Relaxed crystal structures

Cs3NbO4 (Imm2), relaxed in HSE06:
{"group": "Imm2", "cell": {"a": 6.658, "b": 9.167, "c": 7.077}, "sites": [["Cs", "2a", 0, 0, 0], ["Cs", "4d", 0, 0.2359, 0.4745], ["Nb", "2b", 0, 0.5, 0.9476], ["O", "4c", 0.2728, 0, 0.2985], ["O", "4d", 0, 0.3332, 0.0933]]}

Li3NbS4 (P-43m), relaxed in HSE06:
{"group": "P-43m", "cell": {"a": 6.083}, "sites": [["Li", "3c", 0, 0.5, 0.5], ["Nb", "1b", 0.5, 0.5, 0.5], ["S", "4e", 0.2853, 0.2853, 0.2853]]}

Rb3TaO4 (Pnma), relaxed in HSE06:
{"group": "Pnma", "cell": {"a": 8.441, "b": 8.927, "c": 9.531}, "sites": [["Rb", "4c", 0.1932, 0.25, 0.0058], ["Rb", "8d", 0.0359, 0.5161, 0.7392], ["Ta", "4c", 0.2195, 0.25, 0.4915], ["O", "4c", 0.014, 0.25, 0.5598], ["O", "4c", 0.2157, 0.25, 0.2962], ["O", "8d", 0.1791, 0.5783, 0.0519]]}

Cs3TaO4 (Pnma), relaxed in HSE06:
{"group": "Pnma", "cell": {"a": 8.98, "b": 9.275, "c": 9.859}, "sites": [["Cs", "4c", 0.2036, 0.25, 0.0045], ["Cs", "8d", 0.0271, 0.5133, 0.7342], ["Ta", "4c", 0.2263, 0.25, 0.4866], ["O", "4c", 0.0283, 0.25, 0.5407], ["O", "4c", 0.2343, 0.25, 0.2979], ["O", "8d", 0.183, 0.5844, 0.0507]]}

Rb3NbO4 (Pnma), relaxed in HSE06:
{"group": "Pnma", "cell": {"a": 8.425, "b": 8.911, "c": 9.501}, "sites": [["Rb", "4c", 0.1907, 0.25, 0.0046], ["Rb", "8d", 0.0353, 0.5171, 0.7363], ["Nb", "4c", 0.2207, 0.25, 0.491], ["O", "4c", 0.0145, 0.25, 0.5566], ["O", "4c", 0.2194, 0.25, 0.2957], ["O", "8d", 0.1791, 0.5788, 0.0526]]}

K3TaO4 (Fmm2), relaxed in HSE06:
{"group": "Fmm2", "cell": {"a": 8.28, "b": 10.395, "c": 7.238}, "sites": [["K", "4a", 0, 0, 0], ["K", "8b", 0.25, 0.25, 0.1863], ["Ta", "4a", 0, 0, 0.5011], ["O", "8c", 0, 0.1538, 0.3685], ["O", "8d", 0.1773, 0, 0.6556]]}

K3NbO4 (I-42m), relaxed in HSE06:
{"group": "I-42m", "cell": {"a": 5.701, "c": 10.749}, "sites": [["K", "2a", 0, 0, 0], ["K", "4d", 0, 0.5, 0.25], ["Nb", "2b", 0, 0, 0.5], ["O", "8i", 0.1876, 0.1876, 0.4013]]}

Na3TaO4 (P-43n), relaxed in HSE06:
{"group": "P-43n", "cell": {"a": 6.208}, "sites": [["Na", "6c", 0.25, 0.5, 0], ["Ta", "2a", 0, 0, 0], ["O", "8e", 0.1724, 0.1724, 0.1724]]}
